Relaxed point defects in Bi6O8S (R-3)

Each is one defect in a periodic cell, named by the atoms that it adds and removes. Nearby atoms may have rearranged, and its site needn't be the most stable one. Unless it was free, the lattice is the bulk crystal's, which may come from another functional.

One O vacancy (Bi24O31S4, charge +2), loosely relaxed in r2SCAN:
59
Lattice="-6.8855 -3.9753 6.829 0 7.9507 6.829 -6.8855 3.9753 -6.829" pbc="T T T"
O -8.241 1.758 -2.724
O -4.287 3.909 -2.723
O -8.12 6.269 -2.728
Bi -5.542 2.026 -1.955
Bi -9.232 3.776 -1.947
Bi -5.889 6.106 -1.949
O -3.481 1.878 -1.119
O -10.393 2.076 -1.101
O -6.78 7.965 -1.088
Bi -11.489 -0.147 1.897
Bi -4.582 -0.091 1.866
Bi -1.009 2.043 1.891
Bi -11.55 4.026 1.87
Bi -4.507 8.008 1.867
Bi -8.148 10.029 1.892
Bi -8.131 1.827 1.993
Bi -4.404 3.959 1.995
Bi -8.111 6.123 1.998
O -5.954 -1.47 2.728
O -8.743 -0.151 2.674
O -1.893 -0.011 2.677
O -12.835 1.639 2.675
O -6.137 1.995 2.66
O -8.984 4.322 2.667
O -2.392 4.432 2.672
O -5.558 5.597 2.659
O -12.065 5.907 2.726
O -2.619 7.512 2.726
O -9.516 7.653 2.668
O -5.909 10.275 2.668
O -8.132 -2.373 4.097
O -4.299 0.17 4.079
O -8.648 1.979 4.101
O -4.276 3.437 4.105
O -11.493 3.65 4.079
O -0.755 6.041 4.095
O -7.73 6.492 4.107
O -4.885 8.097 4.076
O -11.73 8.248 4.093
Bi -5.721 2.09 4.84
Bi -9.086 3.903 4.846
Bi -5.838 5.914 4.838
Bi -5.621 -1.881 4.905
Bi -9.222 -0.233 4.934
Bi -2.074 4.062 4.933
Bi -12.585 5.795 4.91
Bi -2.432 7.994 4.907
Bi -9.368 8.103 4.93
O -6.885 3.969 5.231
S -10.223 1.916 6.827
S -3.44 2.111 6.83
S -6.985 7.888 6.837
O -10.323 5.885 8.242
O -3.503 6.007 8.24
O -6.814 0.034 8.263
Bi -7.953 1.96 8.726
Bi -4.599 4.056 8.722
Bi -8.086 5.906 8.725
S -6.886 3.975 13.63

One O vacancy (Bi24O31S4, charge +1, atomic moments summing to 0.5 μB), loosely relaxed in r2SCAN:
59
Lattice="-6.8855 -3.9753 6.829 0 7.9507 6.829 -6.8855 3.9753 -6.829" pbc="T T T"
O -8.244 1.76 -2.72
O -4.288 3.892 -2.713
O -8.115 6.269 -2.722
Bi -5.545 2.058 -1.921
Bi -9.207 3.775 -1.914
Bi -5.909 6.085 -1.907
O -3.481 1.903 -1.051
O -10.379 2.062 -1.063
O -6.802 7.951 -1.032
Bi -11.502 -0.138 1.896
Bi -4.574 -0.099 1.888
Bi -1.009 2.031 1.892
Bi -11.565 4.018 1.888
Bi -8.058 6.084 1.948
Bi -4.498 8.025 1.888
Bi -8.142 10.032 1.895
Bi -8.123 1.883 1.957
Bi -4.473 3.949 1.952
O -2.418 4.409 2.646
O -5.946 -1.501 2.716
O -8.748 -0.122 2.664
O -1.892 -0.01 2.683
O -12.837 1.634 2.687
O -6.143 1.979 2.685
O -8.974 4.321 2.671
O -5.541 5.62 2.683
O -12.092 5.915 2.706
O -2.586 7.536 2.706
O -9.49 7.639 2.651
O -5.91 10.275 2.676
O -8.187 -2.329 4.089
O -4.324 0.135 4.099
O -8.68 2.007 4.083
O -4.304 3.43 4.096
O -11.527 3.707 4.1
O -0.765 5.963 4.075
O -7.704 6.48 4.096
O -4.792 8.118 4.1
O -11.686 8.255 4.08
Bi -9.087 3.925 4.841
Bi -5.581 -1.882 4.905
Bi -9.216 -0.202 4.92
Bi -5.727 2.087 4.855
Bi -2.098 4.055 4.907
Bi -12.595 5.751 4.906
Bi -5.836 5.892 4.853
Bi -2.477 8.03 4.904
Bi -9.342 8.081 4.909
O -6.89 3.966 5.25
S -10.279 1.924 6.817
S -3.402 2.051 6.818
S -6.958 7.94 6.826
O -6.801 0.02 8.223
O -10.333 5.888 8.211
O -3.499 6.019 8.219
Bi -7.971 1.928 8.714
Bi -4.568 4.047 8.718
Bi -8.101 5.938 8.726
S -6.872 3.973 13.613

One S vacancy (Bi24O32S3, charge +2), loosely relaxed in r2SCAN:
59
Lattice="-6.8855 -3.9753 6.829 0 7.9507 6.829 -6.8855 3.9753 -6.829" pbc="T T T"
Bi -5.698 2.014 -1.971
Bi -9.182 3.927 -1.971
Bi -5.774 5.979 -1.971
O -10.242 1.999 -1.382
O -3.504 2.055 -1.376
O -6.918 7.862 -1.414
S -10.32 5.954 -0.006
S -3.454 5.967 -0.004
O -6.88 3.974 1.31
Bi -4.523 -0.063 1.918
Bi -7.963 2.097 1.911
Bi -11.547 3.939 1.917
Bi -4.718 3.975 1.912
Bi -7.966 5.848 1.913
Bi -4.576 8.016 1.916
Bi -11.244 -0.15 1.971
Bi -1.142 2.264 1.973
Bi -8.277 9.798 1.971
O -5.843 -1.514 2.744
O -8.86 -0.154 2.676
O -1.939 -0.191 2.664
O -12.973 1.747 2.67
O -6.019 1.734 2.698
O -9.251 4.345 2.698
O -2.312 4.333 2.686
O -12.129 5.81 2.746
O -5.376 5.844 2.7
O -2.667 7.591 2.746
O -9.477 7.755 2.682
O -5.771 10.351 2.669
O -8.029 -2.375 4.149
O -4.297 0.174 4.143
O -11.091 0.361 4.065
O -8.346 2.134 4.118
O -1.682 2.124 4.063
O -11.458 3.61 4.135
O -4.565 3.623 4.119
O -7.742 6.165 4.119
O -4.894 8.12 4.139
O -7.908 9.421 4.068
O -0.806 6.205 4.153
O -11.833 8.119 4.16
Bi -5.48 -1.861 4.847
Bi -12.637 5.679 4.841
Bi -2.54 8.101 4.844
Bi -9.185 -0.095 4.898
Bi -5.835 2.096 4.901
Bi -9.041 3.994 4.903
Bi -2.231 3.998 4.904
Bi -5.789 5.826 4.906
Bi -9.245 7.993 4.904
O -6.887 3.976 5.561
S -6.883 7.95 6.825
O -6.867 0.074 8.212
O -10.27 5.904 8.212
O -3.517 5.929 8.187
Bi -7.981 1.962 8.793
Bi -4.59 4.03 8.792
Bi -8.084 5.937 8.783

One Bi vacancy (Bi23O32S4, charge -3), loosely relaxed in r2SCAN:
59
Lattice="-6.8855 -3.9753 6.829 0 7.9507 6.829 -6.8855 3.9753 -6.829" pbc="T T T"
O -4.324 4.356 -2.671
O -7.813 1.548 -2.601
O -8.499 6.01 -2.642
Bi -5.804 6.085 -1.884
Bi -5.613 1.975 -1.822
Bi -9.323 3.93 -1.793
O -3.393 1.996 -1.29
O -6.924 7.974 -1.331
O -10.376 2.024 -1.186
S -0.045 0.052 0.02
S -6.787 0.038 0.109
S -3.401 5.957 0.06
O -6.655 3.811 0.732
Bi -7.951 2.409 1.745
Bi -4.304 -0.123 1.923
Bi -1.131 2.265 1.945
Bi -4.781 3.918 1.855
Bi -11.301 -0.143 1.953
Bi -11.409 3.932 1.959
Bi -4.685 8.002 1.989
Bi -8.223 9.749 2.027
O -9.174 4.151 2.579
O -9.137 -0.378 2.71
O -6.059 2.092 2.698
O -5.318 5.787 2.741
O -2.158 -0.382 2.797
O -12.996 1.916 2.762
O -2.037 4.253 2.785
O -9.558 8.158 2.841
O -5.614 10.245 2.764
O -4.325 0.338 4.119
O -8.442 2.04 4.068
O -4.415 3.538 4.144
O -11.38 3.606 4.172
O -5.034 8.031 4.172
O -7.844 6.26 4.344
Bi -9.023 4.031 4.741
Bi -9.245 0.05 4.905
Bi -5.787 2.072 4.894
Bi -12.707 5.88 4.933
Bi -5.85 5.897 4.897
Bi -5.631 -2.037 4.974
Bi -2.282 3.897 4.972
Bi -9.082 7.984 5.018
Bi -2.272 8.07 4.953
O -6.877 3.946 5.428
S -3.591 1.943 6.848
O -6.928 -0.011 7.837
O -10.399 5.938 7.826
O -3.402 5.969 7.794
Bi -7.77 1.83 8.734
Bi -8.371 5.775 8.715
Bi -4.592 4.263 8.804
O -5.499 1.709 9.544
O -9.565 3.976 9.536
O -5.451 6.228 9.558
O -7.725 2.363 10.933
O -7.86 5.521 10.887
O -5.06 4.034 10.986

One Bi vacancy (Bi23O32S4, charge -2, atomic moments summing to 0.8 μB), loosely relaxed in r2SCAN:
59
Lattice="-6.8855 -3.9753 6.829 0 7.9507 6.829 -6.8855 3.9753 -6.829" pbc="T T T"
O -7.841 1.553 -2.602
O -8.496 6.018 -2.622
Bi -5.626 1.981 -1.824
Bi -9.322 3.901 -1.814
Bi -5.779 6.059 -1.844
O -3.411 1.998 -1.296
O -6.89 7.968 -1.324
O -10.382 2.012 -1.223
S -0.058 0.067 0.032
S -6.75 0.024 0.099
S -3.412 5.95 0.061
O -6.63 3.772 0.735
Bi -7.934 2.384 1.761
Bi -4.745 3.984 1.815
Bi -11.291 -0.15 1.949
Bi -4.339 -0.092 1.911
Bi -1.134 2.252 1.964
Bi -11.504 3.833 2
Bi -4.685 8.034 1.968
Bi -8.241 9.761 2.024
O -9.165 4.092 2.553
O -9.136 -0.382 2.705
O -6.021 2.068 2.709
O -5.339 5.817 2.713
O -2.169 -0.369 2.807
O -12.989 1.951 2.784
O -2.01 4.265 2.78
O -9.584 8.154 2.821
O -5.614 10.245 2.758
O -4.346 0.359 4.138
O -8.354 2.011 4.093
O -4.364 3.604 4.129
O -11.199 0.386 4.153
O -11.349 3.574 4.202
O -5.052 8.037 4.158
O -7.869 6.236 4.348
Bi -9.012 4.004 4.716
Bi -5.697 2.145 4.848
Bi -9.238 0.013 4.9
Bi -2.206 3.953 4.94
Bi -5.855 5.949 4.871
Bi -5.659 -2.033 4.989
Bi -12.703 5.889 4.952
Bi -9.125 7.983 4.988
Bi -2.285 8.074 4.953
O -6.834 3.925 5.438
S -3.701 1.891 6.858
O -6.915 -0.024 7.839
O -10.396 5.94 7.814
O -3.43 5.992 7.808
Bi -7.727 1.838 8.746
Bi -8.376 5.765 8.717
Bi -4.631 4.316 8.809
O -9.57 3.987 9.536
O -5.541 1.651 9.578
O -5.465 6.255 9.576
O -7.867 5.525 10.894
O -7.744 2.339 10.964
O -5.083 4.04 10.983

One interstitial O atom (Bi24O33S4, charge -2), loosely relaxed in r2SCAN:
61
Lattice="-6.8855 -3.9753 6.829 0 7.9507 6.829 -6.8855 3.9753 -6.829" pbc="T T T"
O -8.806 3.743 -4.054
O -4.326 4.323 -2.713
O -8.424 6.033 -2.658
Bi -5.649 1.894 -1.891
O -10.329 1.989 -1.927
Bi -9.212 3.898 -1.919
Bi -5.728 6.077 -1.894
O -3.456 2.013 -1.283
O -6.863 7.954 -1.29
O -6.871 4.042 0.976
O -10.332 1.989 1.255
Bi -11.279 0.028 1.901
Bi -8.152 2.143 1.9
Bi -1.145 2.237 1.934
Bi -11.549 3.8 1.903
Bi -4.858 3.818 1.929
Bi -7.815 5.841 1.937
Bi -4.588 8.266 1.929
Bi -4.453 -0.064 1.96
Bi -8.158 9.859 1.963
O -9.016 -0.259 2.681
O -12.931 1.983 2.682
O -5.943 2.01 2.738
O -9.026 4.245 2.681
O -2.062 4.229 2.742
O -5.633 5.64 2.739
O -5.61 10.099 2.744
O -5.716 -1.548 2.772
O -9.569 7.751 2.771
O -4.233 0.432 4.141
O -8.464 2.042 4.113
O -11.305 3.574 4.116
O -7.839 9.412 4.142
O -7.899 -2.361 4.17
O -4.42 3.644 4.168
O -7.776 6.265 4.171
O -0.952 6.279 4.175
O -4.957 7.964 4.17
Bi -5.655 -1.978 4.91
Bi -9.281 -0.048 4.938
Bi -5.703 2.108 4.936
Bi -9.087 3.912 4.936
Bi -12.748 5.933 4.94
Bi -9.237 8.018 4.906
Bi -2.185 3.946 4.959
Bi -5.816 5.877 4.958
Bi -2.326 8.065 4.959
O -6.897 3.953 5.54
S -10.325 1.984 6.797
S -3.446 2.115 6.885
S -6.776 7.883 6.885
S -0.099 7.898 6.885
O -6.94 -0.023 7.807
O -10.271 5.926 7.806
O -3.438 5.966 8.092
Bi -7.76 1.835 8.761
Bi -4.598 4.139 8.787
Bi -8.242 5.844 8.766
O -5.666 1.799 9.575
O -9.512 4.049 9.57
O -5.136 4.067 10.969

One interstitial O atom (Bi24O33S4, charge -1, atomic moments summing to 0.8 μB), loosely relaxed in r2SCAN:
61
Lattice="-6.8855 -3.9753 6.829 0 7.9507 6.829 -6.8855 3.9753 -6.829" pbc="T T T"
O -8.411 6.031 -2.685
Bi -5.638 1.937 -1.91
O -10.343 2.011 -1.91
Bi -9.219 3.91 -1.918
Bi -5.74 6.054 -1.911
O -3.444 2 -1.297
O -6.856 7.942 -1.318
S -3.443 5.92 -0.017
S -6.896 0.12 0.108
O -6.949 3.955 1.076
O -10.137 1.997 1.249
Bi -11.24 -0.003 1.908
Bi -8.068 2.114 1.924
Bi -1.121 2.218 1.913
Bi -11.54 3.834 1.925
Bi -4.599 8.265 1.935
Bi -8.176 9.849 1.946
Bi -4.389 -0.086 1.975
Bi -4.839 3.826 1.972
Bi -7.898 5.843 1.962
O -5.673 -1.589 2.739
O -9 -0.27 2.697
O -2.005 -0.244 2.74
O -12.912 1.951 2.673
O -2.121 4.242 2.722
O -9.11 4.285 2.724
O -9.544 7.793 2.746
O -5.576 10.147 2.722
O -5.966 1.996 2.771
O -5.645 5.64 2.751
O -7.89 -2.388 4.144
O -11.195 0.335 4.113
O -4.239 0.458 4.132
O -8.455 2.046 4.115
O -11.311 3.556 4.126
O -7.835 9.452 4.119
O -4.446 3.658 4.19
O -7.798 6.284 4.182
O -0.934 6.257 4.162
O -4.995 7.983 4.166
Bi -5.672 -1.994 4.895
Bi -9.272 -0.063 4.95
Bi -9.114 3.906 4.949
Bi -2.156 3.948 4.933
Bi -12.729 5.917 4.93
Bi -5.841 5.869 4.928
Bi -9.233 8.058 4.913
Bi -5.711 2.107 4.98
Bi -2.322 8.054 4.951
O -6.9 3.966 5.519
S -3.441 2.057 6.88
S -0.088 7.92 6.865
O -6.925 -0.018 7.841
O -10.286 5.948 7.829
O -3.433 5.957 8.035
Bi -7.778 1.829 8.757
Bi -4.596 4.155 8.782
Bi -8.246 5.832 8.766
O -5.623 1.762 9.567
O -9.517 4.037 9.556
O -5.123 4.054 10.957

One interstitial S atom (Bi24O32S5, charge -2), relaxed in r2SCAN:
61
Lattice="-6.8855 -3.9753 6.829 0 7.9507 6.829 -6.8855 3.9753 -6.829" pbc="T T T"
O -8.656 3.838 -4.122
O -10.324 1.966 -2.754
O -4.324 4.266 -2.634
O -8.435 6.024 -2.633
Bi -9.241 3.773 -2.007
Bi -5.657 1.88 -1.846
Bi -5.717 6.054 -1.845
O -3.438 1.965 -1.207
O -6.866 7.931 -1.222
S -6.702 -0.012 0.085
S -3.426 5.934 0.054
S -6.938 11.756 0.089
S -10.332 1.966 0.186
O -6.83 3.94 1.037
Bi -11.299 -0.157 1.946
Bi -4.509 -0.145 1.901
Bi -7.986 2.18 1.946
Bi -11.663 3.879 1.942
Bi -8.122 9.922 1.905
Bi -1.14 2.188 2.003
Bi -4.783 3.814 1.967
Bi -7.824 5.84 2.003
Bi -4.59 8.168 1.963
O -5.886 -1.51 2.709
O -9.046 -0.315 2.741
O -12.922 2.012 2.74
O -8.955 4.198 2.746
O -9.526 7.537 2.711
O -5.648 10.082 2.736
O -5.923 1.983 2.751
O -2.08 4.227 2.763
O -5.585 5.637 2.757
O -7.899 -2.421 4.192
O -4.278 0.411 4.151
O -8.432 2.016 4.198
O -11.298 3.557 4.192
O -4.433 3.631 4.198
O -0.928 6.226 4.205
O -7.73 6.273 4.192
O -4.925 7.973 4.19
O -7.806 9.446 4.158
Bi -5.541 -1.986 4.828
Bi -9.288 8.075 4.821
Bi -9.269 -0.08 4.987
Bi -5.681 2.072 4.986
Bi -9.077 3.881 4.99
Bi -2.154 3.944 4.984
Bi -5.792 5.833 4.983
Bi -12.721 5.929 4.988
Bi -2.349 8.037 4.981
O -6.87 3.956 5.607
S -3.526 2.108 6.922
O -6.876 0.018 7.873
O -10.345 5.912 7.885
O -3.428 5.94 7.981
Bi -4.509 4.065 8.727
Bi -7.798 1.862 8.802
Bi -8.198 5.829 8.833
O -5.638 1.795 9.583
O -9.501 3.963 9.585
O -5.105 3.996 10.979

One interstitial S atom (Bi24O32S5, charge -1, atomic moments summing to 0.7 μB), loosely relaxed in r2SCAN:
61
Lattice="-6.8855 -3.9753 6.829 0 7.9507 6.829 -6.8855 3.9753 -6.829" pbc="T T T"
O -8.635 3.829 -4.1
O -4.318 4.276 -2.632
O -8.432 6.042 -2.649
O -10.321 1.966 -2.448
Bi -9.216 3.886 -1.984
Bi -5.656 1.89 -1.858
Bi -5.719 6.048 -1.852
O -3.444 1.958 -1.27
O -6.87 7.943 -1.274
S -6.794 0.006 0.075
S -10.33 1.965 0.06
S -3.433 5.935 0.068
S -6.876 11.815 0.077
O -6.852 3.931 1.091
Bi -4.523 -0.103 1.922
Bi -8.101 9.914 1.924
Bi -11.321 -0.144 1.956
Bi -7.986 2.154 1.958
Bi -1.113 2.155 1.983
Bi -4.777 3.838 1.961
Bi -11.639 3.89 1.955
Bi -7.872 5.832 1.982
Bi -4.576 8.154 1.958
O -5.89 -1.478 2.735
O -9 -0.278 2.749
O -5.96 1.936 2.744
O -12.915 1.953 2.747
O -2.125 4.245 2.746
O -5.543 5.67 2.743
O -9.548 7.524 2.734
O -5.653 10.141 2.738
O -9.014 4.22 2.752
O -4.223 0.466 4.09
O -7.782 9.37 4.095
O -7.909 -2.429 4.173
O -8.434 2.019 4.2
O -11.304 3.557 4.193
O -4.446 3.622 4.184
O -0.91 6.219 4.186
O -7.721 6.255 4.177
O -4.927 7.985 4.179
Bi -9.201 8 4.846
Bi -5.655 -2.028 4.85
Bi -5.777 5.815 4.948
Bi -2.371 8.032 4.944
Bi -9.263 -0.077 4.978
Bi -5.692 2.066 4.973
Bi -9.079 3.889 4.98
Bi -2.148 3.968 4.95
Bi -12.71 5.917 4.976
O -6.861 3.948 5.55
S -3.493 2.023 6.91
O -6.853 0.004 7.924
O -10.342 5.938 7.932
O -3.43 5.94 8.172
Bi -4.536 4.038 8.747
Bi -7.815 1.853 8.795
Bi -8.184 5.873 8.809
O -5.579 1.78 9.572
O -9.497 3.914 9.569
O -5.171 4.013 10.919

One interstitial Bi atom (Bi25O32S4, charge +5), loosely relaxed in r2SCAN:
61
Lattice="-6.8855 -3.9753 6.829 0 7.9507 6.829 -6.8855 3.9753 -6.829" pbc="T T T"
O -8.611 3.917 -4.155
O -8.194 1.699 -2.725
O -4.112 4.273 -2.441
Bi -9.202 3.658 -1.953
Bi -5.569 2.03 -1.933
Bi -6.406 5.987 -1.653
O -6.987 7.999 -1.326
O -3.472 1.907 -1.207
O -10.364 1.868 -1.078
O -6.93 3.899 1.246
Bi -11.741 4.226 1.233
Bi -11.481 -0.284 1.554
Bi -7.743 1.837 1.595
Bi -4.853 3.902 1.818
Bi -4.53 -0.137 1.873
Bi -4.659 8.046 1.869
Bi -8.085 9.906 1.913
Bi -8.31 5.747 2.023
Bi -1.047 2.019 2.07
O -1.927 4.183 2.507
O -5.937 1.679 2.634
O -5.135 5.88 2.61
O -9.438 7.645 2.667
O -5.731 10.31 2.727
O -8.729 -0.093 2.847
O -9.705 4.519 3.046
O -12.89 2.247 3.061
Bi -10.352 2.132 3.391
O -4.253 -0.123 4.048
O -4.735 3.7 4.001
O -7.56 5.85 4.119
O -0.9 6.239 4.058
O -11.735 8.076 4.065
O -4.943 8.081 4.137
O -8.063 -2.347 4.195
O -1.61 2.133 4.189
O -8.367 2.385 4.348
Bi -2.156 4.201 4.674
Bi -5.588 -1.954 4.827
Bi -5.524 5.771 4.768
Bi -12.692 5.948 4.809
Bi -2.504 7.973 4.784
Bi -5.922 2.101 4.927
Bi -9.378 8.034 4.899
Bi -9.06 -0.414 5.084
O -11.162 2.981 5.322
Bi -8.71 4.331 5.282
O -6.681 3.954 5.938
S -3.541 2.01 6.696
S -10.516 2.276 6.743
S -6.888 8.006 6.73
S -13.565 7.782 6.758
O -6.788 0.45 7.193
O -10.351 6.03 7.725
O -3.355 5.959 8.181
Bi -7.777 1.951 8.576
Bi -4.515 4.185 8.672
Bi -8.187 5.963 8.791
O -5.696 1.704 9.38
O -5.829 6.227 9.393
O -9.556 3.988 9.456

One interstitial Bi atom (Bi25O32S4, charge +3), loosely relaxed in r2SCAN:
61
Lattice="-6.8855 -3.9753 6.829 0 7.9507 6.829 -6.8855 3.9753 -6.829" pbc="T T T"
O -5.57 2.454 -4.148
O -8.024 1.714 -2.656
O -8.277 6.011 -2.668
O -4.328 4.353 -2.583
Bi -5.703 1.803 -1.941
Bi -9.216 3.794 -1.896
Bi -5.823 6.14 -1.834
O -3.505 1.897 -1.25
O -6.938 8.05 -1.243
O -10.331 1.986 -1.133
S -0.092 0.036 -0.02
S -10.261 6.025 -0.027
S -3.445 5.954 0.343
O -7.114 3.81 0.918
Bi -5.096 3.458 1.639
Bi -4.776 8.666 1.609
Bi -4.381 -0.154 1.937
Bi -8.273 9.835 1.938
Bi -11.231 0.113 2.04
Bi -8.241 2.141 2.041
Bi -1.099 2.25 1.953
Bi -11.504 3.719 2.041
Bi -7.83 5.787 1.955
O -1.783 4.361 2.643
O -5.659 5.324 2.643
O -2.172 -0.231 2.676
O -6.218 1.888 2.687
O -12.307 5.6 2.678
O -9.443 7.96 2.672
O -9.073 -0.255 2.78
O -12.9 2.027 2.778
O -9.015 4.192 2.777
Bi -3.447 5.983 2.902
O -4.222 3.294 3.796
O -5.368 7.953 3.775
O -7.956 -2.226 4.158
O -4.361 0.145 4.173
O -8.481 2.03 4.249
O -7.872 6.13 4.162
O -11.72 8.076 4.17
O -11.305 3.59 4.251
Bi -5.564 -1.928 4.931
Bi -5.607 2.095 4.902
Bi -12.793 6.012 4.888
Bi -9.327 8.072 4.933
Bi -9.29 -0.158 4.997
Bi -8.987 3.965 4.997
Bi -2.2 3.77 5.062
Bi -5.966 5.973 5.067
Bi -2.158 8.14 5.074
O -6.779 3.964 5.591
S -6.872 7.852 6.801
O -6.626 -0.119 7.732
O -10.345 6.261 7.728
O -3.441 5.966 7.856
Bi -7.338 1.798 8.453
Bi -4.559 4.234 8.763
Bi -8.277 5.879 8.781
O -9.777 4.232 9.451
O -5.598 6.188 9.501
O -7.642 2.647 10.619

One interstitial Bi atom (Bi25O32S4, charge +2, atomic moments summing to 0.7 μB), loosely relaxed in r2SCAN:
61
Lattice="-6.8855 -3.9753 6.829 0 7.9507 6.829 -6.8855 3.9753 -6.829" pbc="T T T"
O -8.031 1.686 -2.682
O -4.356 4.339 -2.659
O -8.289 5.955 -2.665
Bi -5.684 1.814 -1.939
Bi -9.208 3.791 -1.903
Bi -5.717 6.107 -1.834
O -3.528 1.945 -1.212
O -6.882 8.039 -1.2
O -10.337 1.985 -1.118
S -10.292 5.95 -0.004
S -3.441 5.969 0.077
O -7.048 3.86 0.875
Bi -4.731 8.558 1.646
Bi -5.038 3.562 1.659
Bi -4.364 -0.136 1.927
Bi -8.272 9.813 1.927
Bi -11.241 0.057 1.963
Bi -8.191 2.166 1.959
Bi -1.102 2.242 1.972
Bi -11.546 3.754 1.965
Bi -7.835 5.8 1.969
O -9.097 -0.262 2.736
O -2.153 -0.245 2.656
O -12.886 2.043 2.73
O -6.168 1.958 2.657
O -8.997 4.177 2.733
O -1.756 4.315 2.738
O -5.698 5.345 2.725
O -9.474 7.952 2.653
O -5.547 10.332 2.659
Bi -3.443 5.97 3.178
O -5.329 7.924 3.847
O -4.204 3.356 3.852
O -4.337 0.159 4.145
O -11.75 8.092 4.145
O -7.907 -2.22 4.162
O -8.461 2.007 4.17
O -11.283 3.596 4.172
O -7.906 6.191 4.161
Bi -5.572 -1.916 4.924
Bi -5.616 2.123 4.893
Bi -12.805 6.003 4.893
Bi -9.332 8.061 4.922
Bi -9.315 -0.06 4.992
Bi -9.063 3.886 4.995
Bi -2.147 3.72 5.118
Bi -6.031 5.968 5.119
Bi -2.148 8.195 5.127
O -6.81 3.927 5.625
S -6.892 -3.946 6.834
S -6.916 7.923 6.833
O -6.695 -0.081 7.695
O -10.344 6.167 7.702
O -3.443 5.968 7.848
Bi -7.445 1.802 8.482
Bi -4.586 4.247 8.753
Bi -8.274 5.871 8.798
O -5.498 1.637 9.488
O -9.751 4.242 9.547
O -5.595 6.213 9.482
O -7.698 2.632 10.685

O in place of one Bi atom (Bi23O33S4, charge +1), loosely relaxed in r2SCAN:
60
Lattice="-6.8855 -3.9753 6.829 0 7.9507 6.829 -6.8855 3.9753 -6.829" pbc="T T T"
O -6.195 5.918 -4.028
O -4.309 4.295 -2.686
Bi -5.648 2.006 -1.877
Bi -9.182 3.775 -1.917
Bi -5.65 6.006 -1.817
O -6.855 7.955 -1.37
O -10.308 1.887 -1.337
O -3.398 2.081 -1.196
S -6.971 0.16 0.058
S -3.435 5.96 0.064
S -9.903 5.763 0.319
O -6.5 3.615 0.923
O -8.942 5.449 1.615
Bi -7.78 2.157 1.775
Bi -11.242 -0.142 1.903
Bi -4.635 4.136 1.882
Bi -8.26 9.753 1.887
Bi -1.269 2.141 2.002
Bi -11.844 3.642 1.985
Bi -4.636 8.105 2.037
Bi -4.401 0.041 2.058
O -9.249 4.306 2.327
O -9.063 -0.21 2.671
O -9.606 8.174 2.742
O -5.5 10.197 2.732
O -2.049 -0.339 2.755
O -6.116 1.388 2.827
O -2.172 4.26 2.787
O -5.224 5.944 2.759
O -8.066 2.547 4.018
O -11.3 3.491 4.102
O -4.976 3.726 4.125
O -7.798 9.452 4.106
O -7.982 -2.203 4.164
O -1.719 2.048 4.214
O -0.944 6.214 4.2
O -4.229 0.32 4.259
O -4.93 8.055 4.267
O -7.788 6.007 4.362
Bi -9.231 -0.163 4.904
Bi -6.071 2.099 4.919
Bi -5.753 5.814 4.887
Bi -12.687 5.921 4.876
Bi -9.152 7.999 4.895
Bi -5.641 -2.055 4.961
Bi -2.034 4.047 4.956
Bi -2.326 8.124 4.977
Bi -8.876 4.204 5.095
O -6.994 3.912 6.103
S -6.884 -3.864 6.823
O -10.276 6.027 7.775
O -3.413 6.037 7.761
O -7.04 -0.089 7.871
Bi -7.821 1.834 8.75
Bi -4.624 4.424 8.682
Bi -8.294 5.865 8.72
O -5.673 1.562 9.533
O -5.489 6.28 9.524
O -9.49 4.076 9.564
O -5.217 4.035 10.832

O in place of one Bi atom (Bi23O33S4, charge +3), loosely relaxed in r2SCAN:
60
Lattice="-6.8855 -3.9753 6.829 0 7.9507 6.829 -6.8855 3.9753 -6.829" pbc="T T T"
O -7.925 1.635 -2.627
O -4.33 4.28 -2.627
O -8.375 6.038 -2.594
Bi -9.204 3.891 -1.929
Bi -5.686 1.897 -1.781
Bi -5.6 6.063 -1.807
O -6.719 8.007 -1.376
O -10.397 2.032 -1.265
O -3.428 1.953 -1.246
S -7.025 0.069 0.181
S -9.833 5.87 0.326
O -6.438 3.626 0.5
Bi -7.7 2.263 1.537
O -8.753 5.426 1.494
Bi -4.257 -0.017 1.939
Bi -11.706 3.783 1.92
Bi -11.267 -0.204 1.965
Bi -1.124 2.266 2.017
Bi -4.871 4.083 1.975
Bi -8.227 9.767 1.967
O -8.989 4.221 2.098
Bi -4.766 8.131 2.101
O -5.839 2.12 2.618
O -9.145 -0.429 2.713
O -2.107 -0.301 2.728
O -5.963 5.715 2.719
O -12.905 2.166 2.844
O -1.979 4.258 2.774
O -2.741 7.989 2.828
O -9.598 8.2 2.764
O -5.551 10.142 2.807
O -8.133 2.23 3.87
O -11.005 3.568 4.145
O -7.943 -2.368 4.16
O -4.215 0.52 4.156
O -0.852 6.265 4.229
O -4.791 3.878 4.344
O -5.132 7.889 4.29
O -8.473 5.65 4.6
Bi -5.895 2.092 4.815
Bi -6.182 5.726 4.842
Bi -9.249 -0.294 4.879
Bi -9.392 8.148 4.937
Bi -5.744 -2.006 4.992
Bi -1.924 4.073 4.957
Bi -12.61 6.012 4.989
Bi -2.322 8.006 5.027
Bi -9.034 3.708 5.053
O -7.078 3.771 5.944
S -6.838 -3.87 6.846
S -10.114 2.266 6.835
O -6.859 0.01 7.817
O -10.433 5.879 7.838
O -3.391 6.061 7.775
Bi -4.626 4.464 8.724
Bi -8.418 5.682 8.728
Bi -7.665 1.884 8.801
O -5.571 1.599 9.617
O -5.426 6.334 9.572
O -5.069 4.106 10.929
